Relaxed structures from a DFT study of gaseous RuOF2; name: difluorooxoruthenium

They can include metastable forms and fragments. An ion may have rearranged or come apart. Learned potentials proposed many of the starting structures.

The neutral form of RuOF2 (2 F, 1 O and 1 Ru atoms, singlet), relaxed in ωB97X-D3(BJ):
4
pbc="F F F"
Ru 0.068 0.137 0.115
O 0.644 1.268 1.065
F 0.026 -1.689 0.354
F -0.739 0.284 -1.534

The cation of RuOF2 (2 F, 1 O and 1 Ru atoms, charge +1, quartet), relaxed in ωB97X-D3(BJ):
4
pbc="F F F"
Ru -0.013 -0.028 -0.024
O 0.523 1.131 0.983
F 0.188 -1.681 0.584
F -0.698 0.578 -1.543

The anion of RuOF2 (2 F, 1 O and 1 Ru atoms, charge -1, doublet), relaxed in ωB97X-D3(BJ):
4
pbc="F F F"
Ru 0.064 0.097 0.072
O 0.869 1.269 0.92
F 0.13 -1.789 0.466
F -1.063 0.423 -1.458
